Relaxed point defects in ScTiN2 (R-3m)

Each is one defect in a periodic cell, named by the atoms that it adds and removes. Nearby atoms may have rearranged, and its site needn't be the most stable one. Unless it was free, the lattice is the bulk crystal's, which may come from another functional.

One interstitial He atom (HeN8Sc4Ti4), relaxed in r2SCAN with the lattice free:
17
Lattice="-3.0946 -5.36 0 -3.0946 5.36 0 0 -3.5734 -5.1224" pbc="T T T"
Sc -6.146 -3.555 -5.122
Sc -3.144 -3.555 -5.122
Sc -4.645 -0.956 -5.122
He -1.551 -4.475 -4.594
N -4.645 -2.689 -3.778
N -3.142 -5.394 -3.731
N -1.551 -2.637 -3.731
N -3.053 -0.034 -3.731
Ti -3.065 -1.776 -2.571
Ti -0.036 -1.776 -2.571
Ti -1.551 0.847 -2.571
Ti -4.645 0.885 -2.435
N -1.551 -0.902 -1.461
N -3.091 -3.586 -1.33
N -4.645 -0.894 -1.33
N -3.105 1.774 -1.33
Sc -1.551 2.671 -0.002
